Relaxed surfaces of AlSi2Ni9 (P-3m1)

Miller indices refer to the conventional cell with roughly a = 4.9 Å, c = 6.0 Å. A slab's termination, or an adsorbate's site, needn't be the most stable one. Unless it was free, the lattice is the bulk crystal's, which may come from another functional.

A (0001) slab (2 Al, 18 Ni and 4 Si atoms, net moment 4.8 μB), relaxed in r2SCAN:
24
Lattice="4.9286 0 0 -2.4643 4.2683 0 0 0 24.0703" pbc="T T F"
Ni 0 1.425 7.012
Ni -1.231 3.556 7.012
Ni 1.231 3.556 7.012
Si 2.464 1.423 7.07
Al 0 0 9.018
Ni -1.228 2.136 9.022
Ni 1.228 2.136 9.022
Ni 0 4.264 9.022
Ni 1.241 0.717 11.047
Ni 3.687 0.717 11.047
Si 0 2.846 11.002
Ni 2.464 2.835 11.047
Ni 0 1.433 13.023
Ni -1.223 3.552 13.023
Ni 1.223 3.552 13.023
Si 2.464 1.423 13.068
Ni 2.464 0.004 15.048
Ni 1.236 2.132 15.048
Ni 3.693 2.132 15.048
Al 0 0 15.052
Si 0 2.846 17.001
Ni 1.234 0.712 17.059
Ni 3.695 0.712 17.059
Ni 2.464 2.844 17.059

A (0001) slab with H2O added as an adsorbate (6 Al, 2 H, 54 Ni, 1 O and 12 Si atoms, net moment 13.7 μB), relaxed in r2SCAN with the first 36 atoms held:
75
Lattice="0 8.5365 0 -7.3929 4.2683 0 0 0 24.0703" pbc="T T F"
Si -2.464 1.423 5.82
Ni 0 1.425 5.762
Ni -6.159 3.556 5.762
Ni -3.698 3.556 5.762
Ni -1.231 3.556 5.762
Si -4.929 5.691 5.82
Ni -2.464 5.693 5.762
Si 0 5.691 5.82
Ni -6.162 7.824 5.762
Ni -3.695 7.824 5.762
Ni -1.234 7.824 5.762
Ni -4.929 9.961 5.762
Al 0 0 7.768
Ni -3.7 2.136 7.772
Ni -1.228 2.136 7.772
Ni -4.929 4.264 7.772
Al -2.464 4.268 7.768
Ni 0 4.264 7.772
Ni -6.165 6.405 7.772
Ni -3.693 6.405 7.772
Ni -1.236 6.405 7.772
Al -4.929 8.537 7.768
Ni -2.464 8.532 7.772
Ni -6.157 10.673 7.772
Ni -1.241 0.717 9.797
Si -4.929 2.846 9.752
Ni -2.464 2.835 9.797
Si 0 2.846 9.752
Ni -6.152 4.985 9.797
Ni -3.706 4.985 9.797
Ni -1.223 4.985 9.797
Ni -4.929 7.103 9.797
Si -2.464 7.114 9.752
Ni 0 7.103 9.797
Ni -6.17 9.253 9.797
Ni -3.687 9.253 9.797
Si -2.466 1.424 11.811
Ni 0 1.435 11.769
Ni -6.146 3.558 11.776
Ni -3.708 3.556 11.777
Ni -1.228 3.554 11.774
Si -4.927 5.69 11.832
Ni -2.47 5.7 11.777
Si -0.003 5.691 11.81
Ni -6.172 7.818 11.769
Ni -3.691 7.811 11.777
Ni -1.242 7.819 11.768
Ni -4.928 9.97 11.768
Ni -1.235 2.132 13.788
Al -7.39 4.268 13.798
Ni -4.915 4.271 13.833
Al -2.476 4.274 13.822
Ni 0 4.271 13.787
Ni -6.154 6.398 13.796
Ni -3.692 6.388 13.834
Ni -1.224 6.401 13.786
Al -4.928 8.533 13.798
Ni -2.464 8.544 13.784
Ni -6.168 10.666 13.783
Ni -3.692 10.664 13.787
Si -0.016 2.854 15.748
Si -2.45 7.147 15.724
Si -4.954 11.351 15.72
Ni -1.243 0.719 15.803
Ni -2.465 2.833 15.79
Ni -6.187 4.992 15.806
Ni -1.222 4.985 15.789
Ni -4.954 7.129 15.807
Ni -0.006 7.115 15.802
Ni -6.174 9.252 15.802
Ni -3.701 9.25 15.802
Ni -3.723 4.995 15.928
O -3.619 4.927 18.06
H -3.629 3.986 18.282
H -2.724 5.228 18.269

A (0001) slab with NH3 added as an adsorbate (6 Al, 3 H, 1 N, 54 Ni and 12 Si atoms, net moment 12.7 μB), relaxed in r2SCAN with the first 36 atoms held:
76
Lattice="0 8.5365 0 -7.3929 4.2683 0 0 0 24.0703" pbc="T T F"
Si -2.464 1.423 5.82
Ni 0 1.425 5.762
Ni -6.159 3.556 5.762
Ni -3.698 3.556 5.762
Ni -1.231 3.556 5.762
Si -4.929 5.691 5.82
Ni -2.464 5.693 5.762
Si 0 5.691 5.82
Ni -6.162 7.824 5.762
Ni -3.695 7.824 5.762
Ni -1.234 7.824 5.762
Ni -4.929 9.961 5.762
Al 0 0 7.768
Ni -3.7 2.136 7.772
Ni -1.228 2.136 7.772
Ni -4.929 4.264 7.772
Al -2.464 4.268 7.768
Ni 0 4.264 7.772
Ni -6.165 6.405 7.772
Ni -3.693 6.405 7.772
Ni -1.236 6.405 7.772
Al -4.929 8.537 7.768
Ni -2.464 8.532 7.772
Ni -6.157 10.673 7.772
Ni -1.241 0.717 9.797
Si -4.929 2.846 9.752
Ni -2.464 2.835 9.797
Si 0 2.846 9.752
Ni -6.152 4.985 9.797
Ni -3.706 4.985 9.797
Ni -1.223 4.985 9.797
Ni -4.929 7.103 9.797
Si -2.464 7.114 9.752
Ni 0 7.103 9.797
Ni -6.17 9.253 9.797
Ni -3.687 9.253 9.797
Si -2.466 1.427 11.81
Ni -0.003 1.437 11.768
Ni -6.145 3.56 11.777
Ni -3.708 3.557 11.776
Ni -1.229 3.555 11.776
Si -4.925 5.689 11.83
Ni -2.47 5.701 11.776
Si -0.004 5.691 11.81
Ni -6.174 7.821 11.768
Ni -3.691 7.81 11.777
Ni -1.242 7.818 11.766
Ni -4.928 9.972 11.766
Ni -1.233 2.132 13.791
Al -7.387 4.268 13.796
Ni -4.908 4.271 13.838
Al -2.477 4.275 13.824
Ni -6.149 6.396 13.788
Ni -3.689 6.383 13.838
Ni -1.224 6.401 13.785
Ni -7.391 8.539 13.791
Al -4.926 8.532 13.796
Ni -2.463 8.546 13.778
Ni -6.168 10.664 13.778
Ni -3.691 10.664 13.785
Si -0.006 2.849 15.743
Si -2.456 7.158 15.709
Si -4.963 11.353 15.709
Ni -2.462 2.833 15.785
Ni -6.194 4.997 15.802
Ni -1.22 4.984 15.785
Ni -4.96 7.134 15.802
Ni -0.008 7.119 15.799
Ni -6.172 9.257 15.804
Ni -3.705 9.252 15.799
Ni -1.246 9.253 15.804
Ni -3.723 4.995 15.97
N -3.588 4.917 17.98
H -2.753 4.435 18.297
H -4.396 4.433 18.359
H -3.573 5.858 18.359
